Relaxed crystal structures

LiFeBO3 (C2/c), relaxed in r2SCAN+U:
{"group": "C2/c", "cell": {"a": 5.137, "b": 9.044, "c": 10.14, "beta": 91.56}, "sites": [["Fe", "8f", 0.1644, 0.3407, 0.1207], ["Li", "8f", 0.6678, 0.5084, 0.1537], ["B", "8f", 0.6599, 0.1695, 0.1288], ["O", "8f", 0.3983, 0.1604, 0.0918], ["O", "8f", 0.775, 0.3041, 0.1557], ["O", "8f", 0.3028, 0.5412, 0.1431]]}

Li2FeO3 (Fddd), relaxed in r2SCAN+U:
{"group": "Fddd", "origin": 2, "cell": {"a": 5.828, "b": 7.946, "c": 17.565}, "sites": [["Fe", "16g", 0.125, 0.125, 0.7069], ["Li", "16g", 0.125, 0.125, 0.0472], ["Li", "16g", 0.125, 0.125, 0.8772], ["O", "16e", 0.8582, 0.125, 0.125], ["O", "32h", 0.6277, 0.3549, 0.0368]]}

Li2FeO3 (C2/c), relaxed in r2SCAN+U:
{"group": "C2/c", "cell": {"a": 5.847, "b": 7.984, "c": 9.057, "beta": 103.74}, "sites": [["Fe", "8f", 0.5863, 0.8741, 0.416], ["Li", "8f", 0.9223, 0.8792, 0.0921], ["Li", "8f", 0.7644, 0.8716, 0.7584], ["O", "8f", 0.2653, 0.8802, 0.2415], ["O", "8f", 0.9125, 0.8547, 0.5779], ["O", "8f", 0.4129, 0.8905, 0.5667]]}

NaLiFeO3 (C2/c), relaxed in r2SCAN+U:
{"group": "C2/c", "cell": {"a": 6.261, "b": 8.216, "c": 9.403, "beta": 105.27}, "sites": [["Fe", "8f", 0.5809, 0.8767, 0.4136], ["Na", "8f", 0.9198, 0.8803, 0.0935], ["Li", "8f", 0.7611, 0.8667, 0.7468], ["O", "8f", 0.2829, 0.888, 0.2377], ["O", "8f", 0.9071, 0.8434, 0.5843], ["O", "8f", 0.4311, 0.8941, 0.5668]]}

LiFe2SbO6 (Pmn21), relaxed in r2SCAN+U:
{"group": "Pmn2_1", "cell": {"a": 8.484, "b": 5.146, "c": 4.912}, "sites": [["Sb", "2a", 0, 0.2485, 0], ["Fe", "4b", 0.1987, 0.7559, 0.0052], ["Li", "2a", 0, 0.6479, 0.5539], ["O", "2a", 0, 0.579, 0.1921], ["O", "2a", 0, 0.9195, 0.8064], ["O", "4b", 0.1609, 0.4252, 0.7611], ["O", "4b", 0.1689, 0.0846, 0.2238]]}

NaLiFeO3 (Fdd2), relaxed in r2SCAN+U:
{"group": "Fdd2", "cell": {"a": 18.22, "b": 6.293, "c": 8.198}, "sites": [["Fe", "16b", 0.5819, -0.0256, 0], ["Na", "16b", 0.9209, 0.0184, 0.0006], ["Li", "16b", 0.7427, -0.0283, -0.004], ["O", "16b", 0.4961, 0.2116, 0.9931], ["O", "16b", 0.6679, 0.7328, -0.0267], ["O", "16b", 0.6555, 0.1909, 1.0208]]}

Na3Li5Fe4O12 (P1), relaxed in r2SCAN+U:
{"group": "P1", "cell": {"a": 5.099, "b": 5.14, "c": 9.553, "alpha": 101.21, "beta": 78.83, "gamma": 74.61}, "sites": [["Fe", "1a", 0.3951, 0.6049, 0.1638], ["Fe", "1a", 0.6072, 0.3889, 0.838], ["Fe", "1a", 0.6954, 0.8011, 0.669], ["Fe", "1a", 0.8115, 0.6877, 0.337], ["Li", "1a", 0.1184, 0.884, 0.8277], ["Na", "1a", 0.9127, 0.0893, 0.1529], ["Na", "1a", 0.3167, 0.1848, 0.3425], ["Na", "1a", 0.1911, 0.3037, 0.659], ["Li", "1a", 0.2327, 0.7583, 0.4898], ["Li", "1a", 0.77, 0.2193, 0.5135], ["Li", "1a", 0.5348, 0.9568, 0.9835], ["Li", "1a", 0.972, 0.522, 0.0083], ["O", "1a", 0.7197, 0.268, 0.9894], ["O", "1a", 0.2798, 0.7044, 0.0027], ["O", "1a", 0.5398, 0.9486, 0.493], ["O", "1a", 0.9529, 0.5285, 0.5098], ["O", "1a", 0.0461, 0.9025, 0.336], ["O", "1a", 0.9172, 0.0284, 0.673], ["O", "1a", 0.8295, 0.624, 0.835], ["O", "1a", 0.6287, 0.8171, 0.1631], ["O", "1a", 0.5632, 0.4778, 0.3123], ["O", "1a", 0.473, 0.5605, 0.6928], ["O", "1a", 0.4145, 0.1101, 0.8144], ["O", "1a", 0.1246, 0.4175, 0.1874]]}

NaLiFeO3 (Fdd2), relaxed in r2SCAN+U:
{"group": "Fdd2", "cell": {"a": 6.22, "b": 8.401, "c": 17.749}, "sites": [["Fe", "8a", 0, 0, 0.5824], ["Fe", "8a", 0, 0, 0.4161], ["Na", "8a", 0, 0, 0.0767], ["Na", "8a", 0, 0, 0.9191], ["Li", "8a", 0, 0, 0.7394], ["Li", "8a", 0, 0, 0.25], ["O", "16b", 0.206, -0.0043, 0.4951], ["O", "16b", 0.237, 0.0261, 0.6643], ["O", "16b", 0.214, -0.0135, 0.3412]]}

Na3Li5Fe4O12 (C2), relaxed in r2SCAN+U:
{"group": "C2", "cell": {"a": 6.061, "b": 17.711, "c": 5.15, "beta": 125.31}, "sites": [["Fe", "2a", 0, 0.5824, 0], ["Fe", "2a", 0, 0.4132, 0], ["Fe", "2b", 0, 0.3288, 0.5], ["Fe", "2b", 0, 0.1633, 0.5], ["Na", "2a", 0, 0.0732, 0], ["Na", "2a", 0, 0.9189, 0], ["Na", "2a", 0, 0.7533, 0], ["Li", "2a", 0, 0.244, 0], ["Li", "2b", 0, 0.8377, 0.5], ["Li", "2b", 0, 0.667, 0.5], ["Li", "2b", 0, 0.4907, 0.5], ["Li", "2b", 0, -0.0027, 0.5], ["O", "4c", 0.2016, 0.4922, -0.0099], ["O", "4c", 0.2698, 0.6595, 0.0554], ["O", "4c", 0.2111, 0.3392, 0.9836], ["O", "4c", 0.7036, 0.7418, 0.479], ["O", "4c", 0.719, 0.909, 0.4495], ["O", "4c", 0.7419, 0.5903, 0.5252]]}

Na3Li5Fe4O12 (C2), relaxed in r2SCAN+U:
{"group": "C2", "cell": {"a": 6.188, "b": 17.744, "c": 5.122, "beta": 126.07}, "sites": [["Fe", "2a", 0, 0.5824, 0], ["Fe", "2a", 0, 0.4165, 0], ["Fe", "2b", 0, 0.3321, 0.5], ["Fe", "2b", 0, 0.1638, 0.5], ["Li", "2a", 0, 0.0934, 0], ["Na", "2a", 0, 0.9264, 0], ["Na", "2a", 0, 0.7559, 0], ["Li", "2a", 0, 0.2529, 0], ["Li", "2b", 0, 0.8477, 0.5], ["Na", "2b", 0, 0.6726, 0.5], ["Li", "2b", 0, 0.4936, 0.5], ["Li", "2b", 0, 0.0047, 0.5], ["O", "4c", 0.198, 0.4956, -0.0118], ["O", "4c", 0.269, 0.6582, 0.0515], ["O", "4c", 0.2152, 0.343, 0.9914], ["O", "4c", 0.6902, 0.7446, 0.4761], ["O", "4c", 0.7165, 0.9116, 0.4516], ["O", "4c", 0.723, 0.5897, 0.5065]]}

Na3Li5Fe4O12 (C2/m), relaxed in r2SCAN+U:
{"group": "C2/m", "cell": {"a": 5.317, "b": 8.468, "c": 10.836, "beta": 112.63}, "sites": [["Fe", "8j", 0.9809, 0.1711, 0.2354], ["Li", "4i", 0.9779, 0.5, 0.2365], ["Li", "2a", 0, 0, 0], ["Li", "4g", 0, 0.3357, 0], ["Na", "2c", 0, 0, 0.5], ["Na", "4h", 0, 0.3399, 0.5], ["O", "4i", 0.1825, 0, 0.3418], ["O", "4i", 0.7832, 0, 0.1258], ["O", "8j", 0.2102, 0.3206, 0.3423], ["O", "8j", 0.7479, 0.3186, 0.1289]]}

Na3Li5Fe4O12 (C2), relaxed in r2SCAN+U:
{"group": "C2", "cell": {"a": 5.086, "b": 8.812, "c": 10.551, "beta": 108.85}, "sites": [["Fe", "4c", -0.009, 0.1667, 0.2342], ["Fe", "4c", -0.0089, 0.833, 0.2363], ["Li", "4c", -0.009, 0.5004, 0.2352], ["Li", "2a", 0, -0.0196, 0], ["Li", "2a", 0, 0.3421, 0], ["Li", "2a", 0, 0.6695, 0], ["Na", "2b", 0, 0.0008, 0.5], ["Na", "2b", 0, 0.34, 0.5], ["Na", "2b", 0, 0.6591, 0.5], ["O", "4c", 0.2052, 0.9915, 0.3408], ["O", "4c", 0.7546, 0.8269, 0.3405], ["O", "4c", 0.2254, 0.6829, 0.3416], ["O", "4c", 0.7787, 0.9899, 0.1265], ["O", "4c", 0.2254, 0.8256, 0.1307], ["O", "4c", 0.7565, 0.6869, 0.1279]]}
